Relaxed structures from a DFT study of a vacancy of O at the 180° domain wall on (100) in polar orthorhombic (Pca21) HfO2

They can include metastable forms and reference structures, such as a clean host or a free molecule. Learned potentials proposed many of the starting structures, and made any amorphous part.

The defect with the wall at one place (Hf64O127), relaxed in r2SCAN+rVV10:
191
Lattice="5.0433 5.0175 0 -5.0433 5.0175 0 -0.0796 -0.0986 41.7542" pbc="T T T"
Hf -4.944 4.925 0.163
Hf 0.099 4.925 0.163
O -2.792 5.775 0.609
O 2.252 5.775 0.609
O -1.239 3.401 1.254
O -1.239 8.419 1.254
O 1.281 3.591 1.361
O 1.281 8.609 1.361
O -0.471 0.784 1.942
O -0.471 5.801 1.943
Hf -2.402 4.883 2.432
Hf 2.641 4.883 2.432
Hf 0.071 2.561 2.773
Hf 0.071 7.578 2.772
O -3.08 6.619 3.243
O 1.963 6.619 3.243
O -1.165 3.938 3.85
O 3.878 3.938 3.85
O -3.693 3.92 3.98
O 1.35 3.92 3.98
O -0.589 1.581 4.527
O -0.589 6.598 4.527
Hf -2.433 2.557 5.037
Hf -2.433 7.574 5.037
Hf 0.091 4.884 5.385
Hf 0.091 9.902 5.384
O -3.112 5.864 5.887
O 1.931 5.864 5.887
O -1.172 3.513 6.444
O -1.172 8.53 6.444
O 1.35 3.518 6.6
O 1.35 8.536 6.6
O -0.594 0.847 7.142
O -0.594 5.864 7.142
Hf -2.431 4.888 7.655
Hf 2.612 4.888 7.655
Hf 0.088 2.556 7.998
Hf 0.088 7.574 7.998
O -3.118 6.595 8.511
O 1.927 6.595 8.511
O -1.172 3.928 9.055
O 3.872 3.928 9.055
O -3.693 3.925 9.218
O 1.35 3.926 9.216
O -0.597 1.578 9.757
O -0.597 6.596 9.758
Hf -2.433 2.557 10.273
Hf -2.433 7.575 10.272
Hf -4.954 4.889 10.614
Hf 0.088 4.889 10.614
O -3.117 5.868 11.128
O 1.923 5.87 11.13
O -1.172 3.521 11.669
O -1.171 8.537 11.67
O 1.35 3.52 11.831
O 1.35 8.539 11.838
O -0.597 0.853 12.372
O -0.597 5.869 12.376
Hf -2.432 4.892 12.891
Hf 2.611 4.89 12.887
Hf 0.089 2.559 13.228
Hf 0.091 7.574 13.234
O -3.119 6.599 13.741
O 1.929 6.597 13.746
O -1.171 3.928 14.286
O 3.875 3.93 14.284
O 1.35 3.934 14.444
O -3.692 3.923 14.46
O -0.597 1.58 14.991
O -0.591 6.599 15
Hf -2.428 2.558 15.506
Hf -2.433 7.583 15.503
Hf -4.952 4.894 15.849
Hf 0.092 4.888 15.849
O -3.106 5.867 16.342
O 1.93 5.869 16.363
O -1.173 3.521 16.897
O -1.172 8.541 16.901
O 1.348 3.512 17.05
O 1.348 8.564 17.099
O -0.591 0.851 17.612
O -0.556 5.843 17.644
Hf -2.424 4.904 18.109
Hf 2.613 4.885 18.112
Hf 0.072 2.56 18.466
Hf 0.122 7.579 18.475
O -3.1 6.615 18.943
O 1.973 6.647 18.938
O -1.244 3.899 19.527
O 3.917 3.916 19.514
O 1.337 3.95 19.622
O -0.478 1.614 20.279
O -0.498 6.631 20.298
Hf -2.472 2.539 20.726
Hf -2.439 7.55 20.716
Hf -4.897 4.847 21.014
Hf 0.107 4.856 21.053
O -2.813 5.682 21.392
O 2.204 5.697 21.427
O 1.241 3.283 22.174
O -1.282 3.635 22.189
O 1.239 8.313 22.169
O -1.279 8.654 22.172
O 0.278 0.687 22.916
O 0.242 5.71 22.925
Hf -2.685 4.859 23.31
Hf 2.364 4.852 23.305
Hf -0.121 2.523 23.639
Hf -0.125 7.557 23.642
O -2.077 6.635 24.058
O 2.974 6.625 24.062
O -3.9 3.938 24.729
O 1.143 3.937 24.727
O -1.383 3.892 24.845
O 3.664 3.893 24.843
O 0.518 1.595 25.421
O 0.518 6.614 25.418
Hf -2.657 2.547 25.903
Hf 2.385 2.549 25.904
Hf -0.129 4.871 26.244
Hf -0.128 9.889 26.249
O -1.985 5.844 26.731
O 3.06 5.843 26.733
O 1.136 3.5 27.314
O 1.136 8.517 27.315
O -1.387 3.507 27.462
O -1.388 8.524 27.462
O 0.549 0.83 28.011
O 0.548 5.847 28.009
Hf -2.65 4.876 28.517
Hf 2.392 4.876 28.517
Hf -0.125 2.546 28.862
Hf -0.125 7.562 28.861
O -1.967 6.586 29.368
O 3.076 6.586 29.368
O -3.906 3.918 29.92
O 1.136 3.918 29.921
O -1.386 3.915 30.078
O 3.658 3.915 30.078
O 0.558 1.569 30.622
O 0.558 6.586 30.622
Hf -2.647 2.546 31.134
Hf 2.397 2.546 31.134
Hf -0.124 4.877 31.477
Hf -0.124 9.895 31.477
O -1.962 5.856 31.99
O 3.081 5.856 31.99
O 1.137 3.508 32.534
O 1.137 8.526 32.534
O -1.385 3.507 32.693
O -1.385 8.525 32.693
O 0.559 0.84 33.239
O 0.559 5.857 33.239
Hf -2.645 4.879 33.75
Hf 2.398 4.879 33.75
Hf -0.125 2.547 34.093
Hf -0.125 7.565 34.093
O -1.964 6.588 34.606
O 3.08 6.588 34.606
O -3.907 3.917 35.15
O 1.137 3.917 35.15
O -1.384 3.922 35.305
O 3.659 3.922 35.305
O 0.555 1.571 35.862
O 0.555 6.589 35.862
Hf -2.647 2.551 36.364
Hf 2.396 2.551 36.364
Hf -0.123 4.878 36.712
Hf 4.92 4.878 36.711
O -1.967 5.855 37.222
O 3.076 5.855 37.221
O 1.136 3.515 37.769
O 1.136 8.532 37.769
O -1.391 3.498 37.899
O -1.391 8.515 37.899
O 0.524 0.816 38.506
O 0.524 5.834 38.506
Hf -2.628 4.874 38.976
Hf 2.415 4.874 38.976
Hf -0.154 2.552 39.316
Hf -0.154 7.569 39.317
O -2.085 6.651 39.806
O 2.958 6.651 39.806
O -3.837 3.844 40.388
O 1.206 3.844 40.388
O -1.318 4.034 40.495
O 3.725 4.034 40.495
O 0.235 1.661 41.14
O 0.235 6.678 41.14
Hf -2.656 2.51 41.585
Hf 2.387 2.51 41.585

The defect with the wall at one place (Hf64O127), relaxed in r2SCAN+rVV10:
191
Lattice="5.0433 5.0175 0 -5.0433 5.0175 0 -0.0796 -0.0986 41.7542" pbc="T T T"
Hf -4.944 4.925 0.163
Hf 0.099 4.925 0.162
O -2.791 5.775 0.609
O 2.252 5.775 0.609
O -1.239 3.402 1.254
O -1.238 8.419 1.254
O 1.281 3.591 1.361
O 1.281 8.609 1.361
O -0.471 0.784 1.942
O -0.471 5.802 1.942
Hf -2.402 4.883 2.431
Hf 2.641 4.883 2.431
Hf 0.072 2.561 2.772
Hf 0.071 7.579 2.772
O -3.08 6.619 3.243
O 1.963 6.619 3.243
O -1.165 3.938 3.849
O 3.878 3.938 3.849
O -3.693 3.921 3.979
O 1.351 3.921 3.979
O -0.589 1.581 4.527
O -0.589 6.598 4.527
Hf -2.433 2.557 5.036
Hf -2.433 7.575 5.036
Hf 0.091 4.885 5.384
Hf 0.091 9.902 5.384
O -3.112 5.864 5.886
O 1.931 5.864 5.887
O -1.172 3.513 6.443
O -1.172 8.53 6.443
O 1.35 3.518 6.599
O 1.35 8.536 6.599
O -0.593 0.847 7.141
O -0.594 5.864 7.141
Hf -2.431 4.888 7.654
Hf 2.612 4.888 7.654
Hf 0.088 2.556 7.997
Hf 0.088 7.574 7.997
O -3.118 6.595 8.51
O 1.926 6.595 8.51
O -1.171 3.928 9.054
O 3.872 3.928 9.054
O -3.693 3.925 9.217
O 1.35 3.926 9.215
O -0.598 1.578 9.756
O -0.597 6.596 9.756
Hf -2.432 2.557 10.272
Hf -2.432 7.575 10.271
Hf -4.954 4.889 10.613
Hf 0.089 4.889 10.612
O -3.118 5.868 11.128
O 1.922 5.871 11.129
O -1.171 3.521 11.668
O -1.171 8.537 11.669
O 1.351 3.521 11.83
O 1.351 8.54 11.838
O -0.598 0.854 12.369
O -0.598 5.869 12.374
Hf -2.432 4.892 12.89
Hf 2.612 4.89 12.886
Hf 0.089 2.558 13.227
Hf 0.09 7.574 13.232
O -3.121 6.598 13.741
O 1.925 6.595 13.747
O -1.171 3.927 14.284
O 3.875 3.93 14.283
O 1.351 3.932 14.446
O -3.692 3.921 14.462
O -0.602 1.577 14.984
O -0.597 6.597 14.993
Hf -2.428 2.556 15.506
Hf -2.433 7.583 15.503
Hf -4.955 4.894 15.849
Hf 0.089 4.889 15.846
O -3.115 5.873 16.345
O 1.922 5.874 16.367
O -1.173 3.52 16.896
O -1.174 8.541 16.902
O 1.347 3.513 17.06
O 1.348 8.565 17.106
O -0.609 0.862 17.594
O -0.568 5.852 17.622
Hf -2.422 4.909 18.104
Hf 2.608 4.888 18.111
Hf 0.064 2.558 18.471
Hf 0.116 7.578 18.481
O -3.138 6.584 18.972
O 1.947 6.624 18.969
O -1.242 3.919 19.528
O 3.923 3.938 19.511
O 1.344 3.935 19.651
O -0.565 1.586 20.235
O -0.595 6.587 20.236
Hf -2.471 2.554 20.737
Hf -2.437 7.561 20.727
Hf -4.937 4.862 21.04
Hf 0.078 4.87 21.078
O -3.06 5.8 21.52
O 1.943 5.812 21.555
O -1.187 3.525 22.142
O -1.185 8.54 22.121
O 1.332 3.463 22.232
O 1.332 8.501 22.225
O -0.471 0.769 22.9
O -0.492 5.809 22.907
Hf -2.446 4.884 23.327
Hf 2.603 4.883 23.318
Hf 0.104 2.556 23.652
Hf 0.114 7.588 23.655
O -2.819 6.726 24.042
O 2.251 6.731 24.044
O -1.284 3.795 24.797
O 3.761 3.782 24.793
O -3.806 4.123 24.79
O 1.239 4.125 24.786
O 0.244 1.712 25.538
O 0.261 6.727 25.53
Hf -2.675 2.563 25.928
Hf 2.359 2.565 25.925
Hf -0.118 4.887 26.256
Hf 4.921 4.885 26.26
O -2.073 5.809 26.68
O 2.968 5.803 26.684
O 1.144 3.482 27.347
O 1.144 8.499 27.347
O -1.379 3.527 27.46
O -1.38 8.543 27.459
O 0.519 0.807 28.036
O 0.518 5.825 28.035
Hf -2.655 4.874 28.52
Hf 2.387 4.873 28.522
Hf -0.127 2.55 28.865
Hf -0.127 7.567 28.864
O -1.984 6.597 29.351
O 3.06 6.597 29.351
O -3.906 3.923 29.932
O 1.136 3.922 29.933
O -1.386 3.916 30.078
O 3.657 3.916 30.078
O 0.549 1.575 30.628
O 0.549 6.593 30.628
Hf -2.65 2.548 31.134
Hf 2.394 2.548 31.134
Hf -0.124 4.878 31.479
Hf -0.124 9.895 31.479
O -1.967 5.855 31.985
O 3.076 5.855 31.985
O 1.137 3.507 32.539
O 1.137 8.524 32.539
O -1.385 3.508 32.693
O -1.385 8.525 32.693
O 0.556 0.838 33.241
O 0.556 5.856 33.241
Hf -2.645 4.879 33.75
Hf 2.398 4.879 33.75
Hf -0.125 2.549 34.094
Hf -0.125 7.566 34.094
O -1.965 6.59 34.605
O 3.078 6.59 34.605
O -3.906 3.918 35.151
O 1.137 3.918 35.151
O -1.384 3.923 35.305
O 3.659 3.923 35.305
O 0.554 1.573 35.863
O 0.554 6.59 35.863
Hf -2.647 2.552 36.364
Hf 2.396 2.552 36.364
Hf -0.123 4.879 36.712
Hf 4.92 4.879 36.712
O -1.968 5.855 37.221
O 3.075 5.855 37.221
O 1.137 3.515 37.77
O 1.137 8.532 37.77
O -1.391 3.498 37.899
O -1.391 8.516 37.899
O 0.524 0.817 38.506
O 0.523 5.834 38.506
Hf -2.628 4.875 38.976
Hf 2.416 4.875 38.976
Hf -0.154 2.553 39.316
Hf -0.154 7.57 39.317
O -2.085 6.652 39.806
O 2.958 6.652 39.806
O -3.837 3.845 40.388
O 1.206 3.845 40.388
O -1.318 4.034 40.494
O 3.726 4.034 40.494
O 0.235 1.661 41.139
O 0.235 6.679 41.139
Hf -2.656 2.511 41.585
Hf 2.387 2.511 41.585

The defect with the wall at one place (Hf64O127), relaxed in r2SCAN+rVV10:
191
Lattice="5.0433 5.0175 0 -5.0433 5.0175 0 -0.0796 -0.0986 41.7542" pbc="T T T"
Hf -4.943 4.925 0.162
Hf 0.099 4.924 0.163
O -2.789 5.776 0.608
O 2.25 5.774 0.609
O -1.238 3.401 1.254
O -1.238 8.419 1.254
O 1.281 3.59 1.361
O 1.281 8.61 1.361
O -0.472 0.785 1.941
O -0.47 5.801 1.943
Hf -2.401 4.884 2.431
Hf 2.641 4.883 2.431
Hf 0.072 2.56 2.772
Hf 0.072 7.579 2.772
O -3.08 6.619 3.243
O 1.964 6.619 3.242
O -1.165 3.938 3.849
O 3.878 3.938 3.849
O -3.692 3.921 3.979
O 1.351 3.921 3.979
O -0.589 1.581 4.526
O -0.588 6.598 4.526
Hf -2.433 2.557 5.036
Hf -2.432 7.575 5.036
Hf 0.091 4.884 5.384
Hf 0.092 9.902 5.384
O -3.111 5.864 5.886
O 1.931 5.864 5.886
O -1.172 3.513 6.443
O -1.171 8.53 6.443
O 1.351 3.518 6.599
O 1.351 8.536 6.599
O -0.593 0.847 7.141
O -0.593 5.864 7.141
Hf -2.43 4.888 7.654
Hf 2.613 4.888 7.654
Hf 0.089 2.556 7.997
Hf 0.089 7.574 7.997
O -3.117 6.594 8.51
O 1.927 6.595 8.51
O -1.171 3.928 9.054
O 3.873 3.928 9.054
O -3.692 3.925 9.217
O 1.351 3.926 9.215
O -0.597 1.578 9.755
O -0.597 6.596 9.756
Hf -2.431 2.557 10.272
Hf -2.432 7.575 10.271
Hf -4.953 4.889 10.613
Hf 0.089 4.89 10.612
O -3.118 5.869 11.128
O 1.923 5.871 11.129
O -1.17 3.521 11.668
O -1.17 8.537 11.668
O 1.352 3.521 11.831
O 1.352 8.54 11.838
O -0.598 0.854 12.369
O -0.598 5.87 12.373
Hf -2.431 4.892 12.89
Hf 2.613 4.89 12.886
Hf 0.09 2.558 13.226
Hf 0.091 7.573 13.232
O -3.121 6.598 13.741
O 1.925 6.594 13.748
O -1.17 3.927 14.283
O 3.876 3.93 14.283
O 1.352 3.931 14.447
O -3.69 3.921 14.463
O -0.602 1.577 14.982
O -0.597 6.597 14.992
Hf -2.427 2.556 15.506
Hf -2.432 7.583 15.504
Hf -4.955 4.894 15.849
Hf 0.09 4.889 15.846
O -3.117 5.876 16.347
O 1.92 5.875 16.368
O -1.172 3.52 16.895
O -1.173 8.542 16.901
O 1.348 3.515 17.064
O 1.349 8.567 17.108
O -0.614 0.865 17.589
O -0.571 5.854 17.616
Hf -2.421 4.911 18.104
Hf 2.609 4.889 18.113
Hf 0.061 2.557 18.471
Hf 0.114 7.578 18.482
O -3.148 6.577 18.978
O 1.939 6.62 18.974
O -1.244 3.919 19.529
O 3.924 3.939 19.512
O 1.344 3.932 19.662
O -0.581 1.577 20.219
O -0.612 6.575 20.217
Hf -2.476 2.553 20.74
Hf -2.438 7.559 20.73
Hf -4.944 4.867 21.045
Hf 0.073 4.872 21.08
O -3.09 5.825 21.547
O 1.915 5.836 21.579
O -1.177 3.504 22.139
O -1.176 8.521 22.12
O 1.344 3.484 22.264
O 1.342 8.521 22.256
O -0.563 0.809 22.851
O -0.581 5.843 22.855
Hf -2.437 4.87 23.338
Hf 2.61 4.87 23.329
Hf 0.086 2.543 23.677
Hf 0.091 7.569 23.678
O -3.079 6.614 24.157
O 1.968 6.617 24.159
O -1.187 3.896 24.747
O 3.858 3.893 24.742
O -3.711 3.94 24.849
O 1.334 3.94 24.846
O -0.488 1.615 25.518
O -0.487 6.634 25.514
Hf -2.444 2.534 25.94
Hf -2.446 7.552 25.937
Hf -4.932 4.855 26.271
Hf 0.114 4.855 26.269
O -2.812 5.709 26.662
O 2.233 5.708 26.663
O 1.239 3.295 27.406
O -1.283 3.632 27.409
O 1.239 8.313 27.407
O -1.283 8.647 27.408
O 0.246 0.692 28.151
O 0.248 5.71 28.15
Hf -2.678 4.857 28.544
Hf 2.365 4.856 28.544
Hf -0.121 2.536 28.875
Hf -0.12 7.552 28.875
O -2.076 6.634 29.299
O 2.967 6.634 29.299
O -3.899 3.942 29.964
O 1.144 3.942 29.964
O -1.379 3.896 30.075
O 3.664 3.896 30.075
O 0.518 1.598 30.653
O 0.518 6.616 30.653
Hf 2.387 2.55 31.138
Hf -2.656 2.55 31.138
Hf -0.127 4.874 31.481
Hf -0.127 9.891 31.481
O -1.984 5.844 31.967
O 3.059 5.844 31.966
O 1.137 3.502 32.55
O 1.137 8.52 32.55
O -1.386 3.508 32.693
O -1.386 8.525 32.693
O 0.547 0.832 33.246
O 0.547 5.849 33.246
Hf -2.649 4.878 33.75
Hf 2.394 4.878 33.75
Hf -0.126 2.549 34.096
Hf -0.126 7.566 34.096
O -1.971 6.591 34.6
O 3.072 6.591 34.6
O -3.906 3.92 35.155
O 1.137 3.92 35.155
O -1.385 3.923 35.304
O 3.658 3.923 35.304
O 0.551 1.574 35.865
O 0.551 6.592 35.865
Hf -2.648 2.551 36.364
Hf 2.395 2.551 36.364
Hf -0.124 4.878 36.712
Hf 4.92 4.878 36.712
O -1.97 5.854 37.22
O 3.074 5.854 37.219
O 1.137 3.514 37.771
O 1.137 8.531 37.771
O -1.391 3.498 37.898
O -1.391 8.515 37.898
O 0.522 0.815 38.506
O 0.523 5.833 38.506
Hf -2.628 4.874 38.976
Hf 2.415 4.875 38.976
Hf -0.154 2.552 39.317
Hf -0.155 7.569 39.317
O -2.087 6.652 39.804
O 2.958 6.651 39.806
O -3.837 3.844 40.388
O 1.206 3.845 40.388
O -1.318 4.034 40.494
O 3.725 4.034 40.494
O 0.237 1.661 41.139
O 0.233 6.678 41.14
Hf -2.656 2.51 41.586
Hf 2.388 2.511 41.585
